Relaxed structures from a DFT study of these cases:
- Mn on Ni's site in NiAl (Pm-3m)
- Mn on Al's site in NiAl (Pm-3m)

They can include metastable forms and reference structures, such as a clean host or a free molecule. Learned potentials proposed many of the starting structures, and made any amorphous part.

A periodic cell (Al108MnNi107, net moment 3.8 μB), relaxed in r2SCAN:
216
Lattice="8.5921 8.5921 8.5921 -8.5921 8.5921 -8.5921 -8.5921 -8.5921 8.5921" pbc="T T T"
Al -7.119 7.119 -7.119
Ni -8.592 5.713 -5.713
Ni -5.715 5.715 -5.715
Ni -5.713 8.592 -5.713
Al -10.025 4.291 -4.291
Al -7.159 4.291 -4.291
Al -4.296 4.296 -4.296
Al -7.16 7.16 -4.294
Al -4.291 7.159 -4.291
Al -4.291 10.025 -4.291
Ni -11.456 2.862 -2.862
Ni -8.592 2.861 -2.861
Ni -5.729 2.862 -2.862
Ni -2.877 2.877 -2.877
Ni -8.592 5.728 -2.864
Ni -5.73 5.73 -2.864
Ni -2.862 5.729 -2.862
Ni -5.728 8.592 -2.864
Ni -2.861 8.592 -2.861
Ni -2.862 11.456 -2.862
Al -1.473 1.473 -1.473
Al -12.886 1.432 -1.432
Al -10.025 1.43 -1.43
Al -7.159 1.43 -1.43
Al -4.299 1.432 -1.432
Al -10.023 4.296 -1.431
Al -7.161 4.296 -1.431
Al -4.301 4.301 -1.433
Al -1.432 4.299 -1.432
Al -7.162 7.162 -1.433
Al -4.296 7.161 -1.431
Al -1.43 7.159 -1.43
Al -4.296 10.023 -1.431
Al -1.43 10.025 -1.43
Al -1.432 12.886 -1.432
Ni -14.356 0 0
Ni -11.47 0 0
Ni -8.592 0 0
Ni -5.715 0 0
Ni -2.829 0 0
Mn 0 0 0
Ni 0 2.829 0
Ni -11.456 2.864 0
Ni -8.592 2.863 0
Ni -5.728 2.864 0
Ni -2.879 2.879 0
Ni -8.592 5.729 0
Ni -5.731 5.731 0
Ni -2.864 5.728 0
Ni 0 5.715 0
Ni -5.729 8.592 0
Ni -2.863 8.592 0
Ni 0 8.592 0
Ni -2.864 11.456 0
Ni 0 11.47 0
Ni 0 14.356 0
Al -12.886 -1.432 1.432
Al -10.025 -1.43 1.43
Al -7.159 -1.43 1.43
Al -4.299 -1.432 1.432
Al -12.886 1.432 1.432
Al -10.025 1.43 1.43
Al -7.159 1.43 1.43
Al -4.299 1.432 1.432
Al -10.023 4.296 1.431
Al -7.161 4.296 1.431
Al -4.301 4.301 1.433
Al -1.432 4.299 1.432
Al 1.432 4.299 1.432
Al -7.162 7.162 1.433
Al -4.296 7.161 1.431
Al -1.43 7.159 1.43
Al 1.43 7.159 1.43
Al -4.296 10.023 1.431
Al -1.43 10.025 1.43
Al 1.43 10.025 1.43
Al -1.432 12.886 1.432
Al 1.432 12.886 1.432
Al -1.473 -1.473 1.473
Al -1.473 1.473 1.473
Al 1.473 1.473 1.473
Ni 0 0 2.829
Ni -11.456 -2.862 2.862
Ni -8.592 -2.861 2.861
Ni -5.729 -2.862 2.862
Ni -2.877 -2.877 2.877
Ni -11.456 0 2.864
Ni -8.592 0 2.863
Ni -5.728 0 2.864
Ni -2.879 0 2.879
Ni -11.456 2.862 2.862
Ni -8.592 2.861 2.861
Ni -5.729 2.862 2.862
Ni -2.877 2.877 2.877
Ni 0 2.879 2.879
Ni 2.877 2.877 2.877
Ni -8.592 5.728 2.864
Ni -5.73 5.73 2.864
Ni -2.862 5.729 2.862
Ni 0 5.728 2.864
Ni 2.862 5.729 2.862
Ni -5.728 8.592 2.864
Ni -2.861 8.592 2.861
Ni 0 8.592 2.863
Ni 2.861 8.592 2.861
Ni -2.862 11.456 2.862
Ni 0 11.456 2.864
Ni 2.862 11.456 2.862
Al -10.025 -4.291 4.291
Al -7.159 -4.291 4.291
Al -4.296 -4.296 4.296
Al -10.023 -1.431 4.296
Al -7.161 -1.431 4.296
Al -4.301 -1.433 4.301
Al -1.432 -1.432 4.299
Al -10.023 1.431 4.296
Al -7.161 1.431 4.296
Al -4.301 1.433 4.301
Al -1.432 1.432 4.299
Al 1.432 1.432 4.299
Al -10.025 4.291 4.291
Al -7.159 4.291 4.291
Al -4.296 4.296 4.296
Al -1.433 4.301 4.301
Al 1.433 4.301 4.301
Al 4.296 4.296 4.296
Al -7.16 7.16 4.294
Al -4.291 7.159 4.291
Al -1.431 7.161 4.296
Al 1.431 7.161 4.296
Al 4.291 7.159 4.291
Al -4.291 10.025 4.291
Al -1.431 10.023 4.296
Al 1.431 10.023 4.296
Al 4.291 10.025 4.291
Ni -8.592 -5.713 5.713
Ni -5.715 -5.715 5.715
Ni -8.592 -2.864 5.728
Ni -5.73 -2.864 5.73
Ni -2.862 -2.862 5.729
Ni -8.592 0 5.729
Ni -5.731 0 5.731
Ni -2.864 0 5.728
Ni 0 0 5.715
Ni -8.592 2.864 5.728
Ni -5.73 2.864 5.73
Ni -2.862 2.862 5.729
Ni 0 2.864 5.728
Ni 2.862 2.862 5.729
Ni -8.592 5.713 5.713
Ni -5.715 5.715 5.715
Ni -2.864 5.73 5.73
Ni 0 5.731 5.731
Ni 2.864 5.73 5.73
Ni 5.715 5.715 5.715
Ni -5.713 8.592 5.713
Ni -2.864 8.592 5.728
Ni 0 8.592 5.729
Ni 2.864 8.592 5.728
Ni 5.713 8.592 5.713
Al -7.119 -7.119 7.119
Al -7.119 7.119 7.119
Al 7.119 7.119 7.119
Al -7.16 -4.294 7.16
Al -4.291 -4.291 7.159
Al -7.162 -1.433 7.162
Al -4.296 -1.431 7.161
Al -1.43 -1.43 7.159
Al -7.162 1.433 7.162
Al -4.296 1.431 7.161
Al -1.43 1.43 7.159
Al 1.43 1.43 7.159
Al -7.16 4.294 7.16
Al -4.291 4.291 7.159
Al -1.431 4.296 7.161
Al 1.431 4.296 7.161
Al 4.291 4.291 7.159
Al -4.294 7.16 7.16
Al -1.433 7.162 7.162
Al 1.433 7.162 7.162
Al 4.294 7.16 7.16
Ni -5.713 -5.713 8.592
Ni -5.728 -2.864 8.592
Ni -2.861 -2.861 8.592
Ni -5.729 0 8.592
Ni -2.863 0 8.592
Ni 0 0 8.592
Ni -5.728 2.864 8.592
Ni -2.861 2.861 8.592
Ni 0 2.863 8.592
Ni 2.861 2.861 8.592
Ni -5.713 5.713 8.592
Ni -2.864 5.728 8.592
Ni 0 5.729 8.592
Ni 2.864 5.728 8.592
Ni 5.713 5.713 8.592
Al -4.291 -4.291 10.025
Al -4.296 -1.431 10.023
Al -1.43 -1.43 10.025
Al -4.296 1.431 10.023
Al -1.43 1.43 10.025
Al 1.43 1.43 10.025
Al -4.291 4.291 10.025
Al -1.431 4.296 10.023
Al 1.431 4.296 10.023
Al 4.291 4.291 10.025
Ni -2.862 -2.862 11.456
Ni -2.864 0 11.456
Ni 0 0 11.47
Ni -2.862 2.862 11.456
Ni 0 2.864 11.456
Ni 2.862 2.862 11.456
Al -1.432 -1.432 12.886
Al -1.432 1.432 12.886
Al 1.432 1.432 12.886
Ni 0 0 14.356

A periodic cell (Al107MnNi108, net moment 4.8 μB), relaxed in r2SCAN:
216
Lattice="8.5921 8.5921 8.5921 -8.5921 8.5921 -8.5921 -8.5921 -8.5921 8.5921" pbc="T T T"
Al -7.16 7.179 -7.16
Ni -8.592 5.729 -5.728
Ni -5.728 5.729 -5.728
Ni -5.708 8.572 -5.708
Al -10.023 4.296 -4.297
Al -7.16 4.296 -4.296
Al -4.297 4.296 -4.297
Al -7.16 7.156 -4.292
Al -4.291 7.155 -4.291
Al -4.292 10.024 -4.292
Ni -8.592 2.864 -2.864
Ni -5.728 2.864 -2.864
Ni -8.592 5.725 -2.861
Ni -5.728 5.725 -2.861
Ni -2.864 5.728 -2.864
Ni -5.728 8.592 -2.865
Ni -2.861 8.592 -2.861
Ni -2.861 11.456 -2.861
Al -10.024 1.432 -1.432
Al -7.16 1.432 -1.431
Al -4.296 1.432 -1.432
Al -10.024 4.295 -1.431
Al -7.16 4.294 -1.43
Al -4.296 4.295 -1.431
Al -1.437 4.301 -1.437
Al -7.16 7.16 -1.432
Al -4.297 7.161 -1.432
Al -1.431 7.16 -1.431
Al -4.296 10.024 -1.432
Al -1.43 10.024 -1.43
Al -1.431 12.888 -1.431
Ni -11.458 0 0
Ni -8.594 0.001 0.001
Ni -5.726 0.001 0.001
Ni -2.863 0 0
Ni -11.458 2.864 0
Ni -8.594 2.863 0.001
Ni -5.726 2.863 0.001
Ni -2.863 2.864 0
Ni -0.021 2.885 -0.021
Ni -8.592 5.728 0
Ni -5.728 5.728 0
Ni -2.867 5.731 0
Ni 0 5.727 0
Ni -5.729 8.593 -0.002
Ni -2.864 8.592 0
Ni 0.001 8.59 0.001
Ni -2.864 11.456 0
Ni 0.001 11.458 0.001
Ni 0 14.322 0
Al -10.024 -1.432 1.432
Al -7.16 -1.431 1.432
Al -4.296 -1.432 1.432
Al -12.907 1.432 1.432
Al -10.029 1.432 1.432
Al -7.16 1.432 1.432
Al -4.291 1.432 1.432
Al -1.413 1.432 1.432
Mn 1.432 1.432 1.432
Al -10.024 4.296 1.432
Al -7.16 4.296 1.432
Al -4.296 4.296 1.432
Al -1.436 4.3 1.432
Al 1.432 4.277 1.432
Al -7.16 7.161 1.432
Al -4.298 7.162 1.432
Al -1.432 7.16 1.432
Al 1.432 7.155 1.432
Al -4.297 10.024 1.432
Al -1.431 10.024 1.432
Al 1.432 10.024 1.432
Al -1.432 12.888 1.432
Al 1.432 12.893 1.432
Ni -8.592 -2.864 2.864
Ni -5.728 -2.864 2.864
Ni -11.458 0 2.864
Ni -8.594 0.001 2.863
Ni -5.726 0.001 2.863
Ni -2.863 0 2.864
Ni -0.021 -0.021 2.885
Ni -11.458 2.864 2.864
Ni -8.594 2.863 2.863
Ni -5.726 2.863 2.863
Ni -2.863 2.864 2.864
Ni -0.021 2.885 2.885
Ni 2.885 2.885 2.885
Ni -8.592 5.728 2.864
Ni -5.728 5.728 2.864
Ni -2.867 5.731 2.864
Ni 0 5.727 2.864
Ni 2.864 5.727 2.864
Ni -5.729 8.593 2.866
Ni -2.864 8.592 2.864
Ni 0.001 8.59 2.863
Ni 2.863 8.59 2.863
Ni -2.864 11.456 2.864
Ni 0.001 11.458 2.863
Ni 2.863 11.458 2.863
Al -10.023 -4.297 4.296
Al -7.16 -4.296 4.296
Al -4.297 -4.297 4.296
Al -10.024 -1.431 4.295
Al -7.16 -1.43 4.294
Al -4.296 -1.431 4.295
Al -1.437 -1.437 4.301
Al -10.024 1.432 4.296
Al -7.16 1.432 4.296
Al -4.296 1.432 4.296
Al -1.436 1.432 4.3
Al 1.432 1.432 4.277
Al -10.024 4.295 4.295
Al -7.16 4.294 4.294
Al -4.296 4.295 4.295
Al -1.437 4.301 4.301
Al 1.432 4.3 4.3
Al 4.301 4.301 4.301
Al -7.16 7.16 4.296
Al -4.297 7.161 4.296
Al -1.431 7.16 4.295
Al 1.432 7.16 4.296
Al 4.295 7.16 4.295
Al -4.296 10.024 4.296
Al -1.43 10.024 4.294
Al 1.432 10.024 4.296
Al 4.294 10.024 4.294
Ni -8.592 -5.728 5.729
Ni -5.728 -5.728 5.729
Ni -8.592 -2.861 5.725
Ni -5.728 -2.861 5.725
Ni -2.864 -2.864 5.728
Ni -8.592 0 5.728
Ni -5.728 0 5.728
Ni -2.867 0 5.731
Ni 0 0 5.727
Ni -8.592 2.864 5.728
Ni -5.728 2.864 5.728
Ni -2.867 2.864 5.731
Ni 0 2.864 5.727
Ni 2.864 2.864 5.727
Ni -8.592 5.725 5.725
Ni -5.728 5.725 5.725
Ni -2.864 5.728 5.728
Ni 0 5.731 5.731
Ni 2.864 5.731 5.731
Ni 5.728 5.728 5.728
Ni -5.728 8.592 5.729
Ni -2.861 8.592 5.725
Ni 0 8.592 5.728
Ni 2.864 8.592 5.728
Ni 5.725 8.592 5.725
Ni -2.861 11.456 5.725
Ni 5.725 11.456 5.725
Al -7.16 -7.16 7.179
Al -7.16 -4.292 7.156
Al -4.291 -4.291 7.155
Al -7.16 -1.432 7.16
Al -4.297 -1.432 7.161
Al -1.431 -1.431 7.16
Al -7.16 1.432 7.161
Al -4.298 1.432 7.162
Al -1.432 1.432 7.16
Al 1.432 1.432 7.155
Al -7.16 4.296 7.16
Al -4.297 4.296 7.161
Al -1.431 4.295 7.16
Al 1.432 4.296 7.16
Al 4.295 4.295 7.16
Al -7.16 7.156 7.156
Al -4.291 7.155 7.155
Al -1.432 7.161 7.161
Al 1.432 7.162 7.162
Al 4.296 7.161 7.161
Al 7.155 7.155 7.155
Al -4.292 10.024 7.156
Al 7.156 10.024 7.156
Ni -5.708 -5.708 8.572
Ni -5.728 -2.865 8.592
Ni -2.861 -2.861 8.592
Ni -5.729 -0.002 8.593
Ni -2.864 0 8.592
Ni 0.001 0.001 8.59
Ni -5.729 2.866 8.593
Ni -2.864 2.864 8.592
Ni 0.001 2.863 8.59
Ni 2.863 2.863 8.59
Ni -5.728 5.729 8.592
Ni -2.861 5.725 8.592
Ni 0 5.728 8.592
Ni 2.864 5.728 8.592
Ni 5.725 5.725 8.592
Ni -5.708 8.572 8.572
Ni 8.572 8.572 8.572
Al -4.292 -4.292 10.024
Al -4.296 -1.432 10.024
Al -1.43 -1.43 10.024
Al -4.297 1.432 10.024
Al -1.431 1.432 10.024
Al 1.432 1.432 10.024
Al -4.296 4.296 10.024
Al -1.43 4.294 10.024
Al 1.432 4.296 10.024
Al 4.294 4.294 10.024
Al -4.292 7.156 10.024
Al 7.156 7.156 10.024
Ni -2.861 -2.861 11.456
Ni -2.864 0 11.456
Ni 0.001 0.001 11.458
Ni -2.864 2.864 11.456
Ni 0.001 2.863 11.458
Ni 2.863 2.863 11.458
Ni -2.861 5.725 11.456
Ni 5.725 5.725 11.456
Al -1.431 -1.431 12.888
Al -1.432 1.432 12.888
Al 1.432 1.432 12.893
Ni 0 0 14.322
